Relaxed surfaces of Cs2Mg2PtSb2TiO12 (P312)

Miller indices refer to the conventional cell with roughly a = 5.3 Å, c = 14.2 Å. A slab's termination, or an adsorbate's site, needn't be the most stable one. Unless it was free, the lattice is the bulk crystal's, which may come from another functional.

A (0001) slab (4 Cs, 4 Mg, 24 O, 2 Pt, 4 Sb and 2 Ti atoms), relaxed in r2SCAN with the first 14 atoms held:
40
Lattice="5.2844 0 0 0 9.1528 0 0 0 30.6767" pbc="T T F"
O 3.436 0.004 12.762
O 0.928 1.599 12.762
O 3.563 2.973 12.762
O 0.794 4.581 12.762
O 3.57 6.175 12.762
O 0.921 7.55 12.762
Cs 0 0 15.315
Cs 2.642 4.576 15.315
O 3.47 0.011 17.871
O 0.917 1.566 17.871
O 3.54 2.999 17.871
O 0.828 4.588 17.871
O 3.559 6.142 17.871
O 0.897 7.576 17.871
Cs 0.01 9.135 8.511
O 1.844 0.003 10.737
O 1.719 2.942 10.74
O 4.504 4.581 10.745
O 1.696 6.203 10.733
O 4.365 7.576 10.745
O 4.371 1.578 10.751
Mg 2.639 4.585 11.617
Sb 0.003 3.054 11.742
Ti 0.001 6.083 11.749
Ti 2.643 1.546 11.784
Sb 2.64 7.625 11.756
Mg 0.001 9.147 11.836
Mg 2.643 4.576 18.822
Sb 2.64 1.517 18.906
Pt 5.28 3.05 18.898
Sb 0.001 6.11 18.89
Pt 2.646 7.628 18.902
Mg 5.282 0 19.011
O 1.83 0.008 19.931
O 4.355 1.594 19.94
O 1.748 3.019 19.922
O 4.451 4.591 19.933
O 1.733 6.12 19.923
O 4.38 7.549 19.941
Cs 2.642 4.579 22.171

A (11-22) slab (10 Cs, 10 Mg, 60 O, 5 Pt, 10 Sb and 5 Ti atoms), relaxed in r2SCAN:
100
Lattice="9.1528 0 0 0 15.242 0 0 0 28.7796" pbc="T T F"
Cs 0.279 3.507 7.913
O 1.614 0.683 8.109
O 7.584 0.878 8.12
O 4.583 1.018 8.194
O 6.139 6.641 8.74
O 2.879 6.498 8.909
O 9.109 6.325 9.093
Mg 0.016 0.332 9.25
Pt 3.057 0.335 9.286
Sb 6.139 0.504 9.28
Mg 4.5 7.661 9.422
Ti 1.523 7.324 9.617
Sb 7.591 7.5 9.583
O 9.065 8.776 9.787
O 2.856 8.858 9.975
O 6.183 8.927 10.035
O 4.695 14.825 10.34
O 7.594 14.822 10.43
O 1.578 14.785 10.482
Cs 4.624 4.413 10.618
O 3.097 1.68 10.727
O 6.191 1.851 10.731
Cs 0.002 11.891 10.707
O 0.076 1.787 10.763
O 1.537 7.189 11.499
O 7.493 7.211 11.507
O 4.526 7.346 11.508
Sb 1.552 0.974 11.868
Mg 4.651 0.974 11.882
Pt 7.677 1.043 11.852
Mg 9.085 8.534 11.931
Sb 2.998 8.558 11.911
Ti 6.024 8.617 11.893
O 4.517 9.789 12.332
O 1.52 9.796 12.42
O 7.517 9.821 12.424
O 0.035 0.267 12.959
O 3.042 0.301 13.049
Cs 4.652 12.788 12.986
O 6.208 0.32 13.055
O 1.609 2.499 13.182
O 7.631 2.53 13.227
O 4.631 2.539 13.278
Cs 9.114 5.215 13.267
O 2.915 8.196 13.871
O 6.12 8.193 13.877
O 9.105 8.23 14.013
Mg 0.048 1.832 14.39
Pt 3.094 1.832 14.39
Sb 6.15 1.832 14.39
Ti 1.464 9.453 14.39
Mg 4.525 9.453 14.39
Sb 7.562 9.453 14.39
O 9.105 10.676 14.767
O 2.915 10.71 14.908
O 6.12 10.713 14.903
O 4.631 1.125 15.502
Cs 9.114 13.691 15.513
O 7.631 1.134 15.553
O 1.609 1.165 15.597
O 6.208 3.344 15.725
O 3.042 3.363 15.73
O 0.035 3.397 15.821
Cs 4.652 6.119 15.793
O 1.52 9.11 16.359
O 4.517 9.118 16.447
O 7.517 9.085 16.356
Mg 9.085 10.372 16.848
Pt 7.677 2.621 16.927
Sb 1.552 2.691 16.911
Mg 4.651 2.69 16.897
Sb 2.998 10.348 16.868
Ti 6.024 10.289 16.887
O 4.526 11.56 17.271
O 1.537 11.718 17.281
O 7.493 11.695 17.273
O 6.191 1.813 18.048
O 0.076 1.877 18.017
O 3.097 1.984 18.052
Cs 0.002 7.016 18.073
Cs 4.624 14.493 18.162
O 1.578 4.121 18.298
O 4.695 4.081 18.439
O 7.594 4.084 18.35
O 6.183 9.979 18.744
O 2.856 10.048 18.804
O 9.065 10.13 18.993
Sb 7.591 11.406 19.196
Ti 1.523 11.583 19.163
Mg 4.5 11.245 19.358
Sb 6.139 3.16 19.5
Mg 0.016 3.332 19.53
Pt 3.057 3.329 19.493
O 9.109 12.581 19.687
O 2.879 12.408 19.87
O 6.139 12.265 20.04
O 4.583 2.646 20.586
O 7.584 2.786 20.66
O 1.614 2.981 20.67
Cs 0.279 0.157 20.867

A (2-1-12) slab (10 Cs, 10 Mg, 60 O, 5 Pt, 10 Sb and 5 Ti atoms), relaxed in r2SCAN with the first 34 atoms held:
100
Lattice="9.1528 0 0 0 15.242 0 0 0 28.7634" pbc="T T F"
O 4.588 12.157 12.323
O 1.566 12.126 12.407
O 7.576 12.133 12.388
O 0.004 6.461 12.998
Cs 0 1.531 13.147
O 2.973 6.417 13.117
O 6.175 6.414 13.124
Cs 4.576 9.13 13.139
O 1.599 4.248 13.161
O 7.55 4.245 13.168
O 4.581 4.201 13.287
O 2.999 13.771 13.897
O 6.142 13.777 13.878
O 0.011 13.746 13.962
Mg 0 4.873 14.382
Sb 3.051 4.873 14.382
Ti 6.102 4.873 14.382
Sb 1.525 12.494 14.382
Mg 4.576 12.494 14.382
Pt 7.627 12.494 14.382
O 0.011 11.241 14.801
O 2.999 11.217 14.867
O 6.142 11.21 14.885
O 4.581 5.545 15.476
Cs 4.576 0.615 15.625
O 2.973 3.329 15.646
O 6.175 3.332 15.64
O 1.599 5.498 15.602
O 7.55 5.501 15.595
Cs 0 8.214 15.617
O 0.004 3.285 15.766
O 4.588 12.83 16.441
O 1.566 12.861 16.357
O 7.576 12.855 16.375
Cs 7.789 2.888 8.193
O 1.643 6.471 8.222
O 7.488 5.988 8.293
O 4.589 5.887 8.354
O 6.18 0.257 8.718
O 2.967 0.297 8.777
O 0.012 0.426 8.982
Ti 6.134 6.298 9.339
Mg 9.135 6.45 9.329
Sb 3.072 6.519 9.437
Mg 4.577 14.425 9.352
Sb 1.548 14.545 9.527
Pt 7.606 14.484 9.466
O 0.067 13.222 9.823
O 2.981 13.149 9.899
O 6.146 13.154 9.916
O 4.539 7.35 10.44
O 7.537 7.253 10.584
O 6.15 5.007 10.725
O 2.962 5.059 10.727
O 1.634 7.293 10.721
Cs 4.176 2.394 10.751
O 9.15 5.051 10.825
Cs 0.022 9.961 10.824
O 7.643 14.662 11.428
O 4.593 14.687 11.497
O 1.585 14.774 11.497
Ti 1.507 5.826 11.918
Mg 4.565 5.794 11.916
Sb 7.633 5.78 11.898
Mg 0.034 13.386 11.891
Pt 3.056 13.43 11.904
Sb 6.085 13.393 11.886
Ti 1.507 3.92 16.845
Mg 4.565 3.951 16.847
Sb 7.633 3.966 16.866
Mg 0.034 11.602 16.872
Pt 3.056 11.558 16.859
Sb 6.085 11.595 16.877
O 1.585 10.214 17.266
O 4.593 10.301 17.266
O 7.643 10.326 17.335
O 9.15 4.694 17.938
Cs 0.022 15.027 17.939
O 1.634 2.453 18.043
O 2.962 4.687 18.036
O 6.15 4.739 18.038
Cs 4.176 7.352 18.012
O 7.537 2.493 18.18
O 4.539 2.396 18.324
O 6.146 11.834 18.847
O 0.067 11.766 18.94
O 2.981 11.839 18.865
Sb 1.548 10.443 19.237
Sb 3.072 3.227 19.326
Pt 7.606 10.504 19.298
Mg 9.135 3.296 19.434
Ti 6.134 3.448 19.425
Mg 4.577 10.563 19.411
O 0.012 9.32 19.781
O 2.967 9.449 19.986
O 6.18 9.489 20.045
O 4.589 3.859 20.409
O 1.643 3.275 20.541
O 7.488 3.758 20.47
Cs 7.789 6.857 20.57
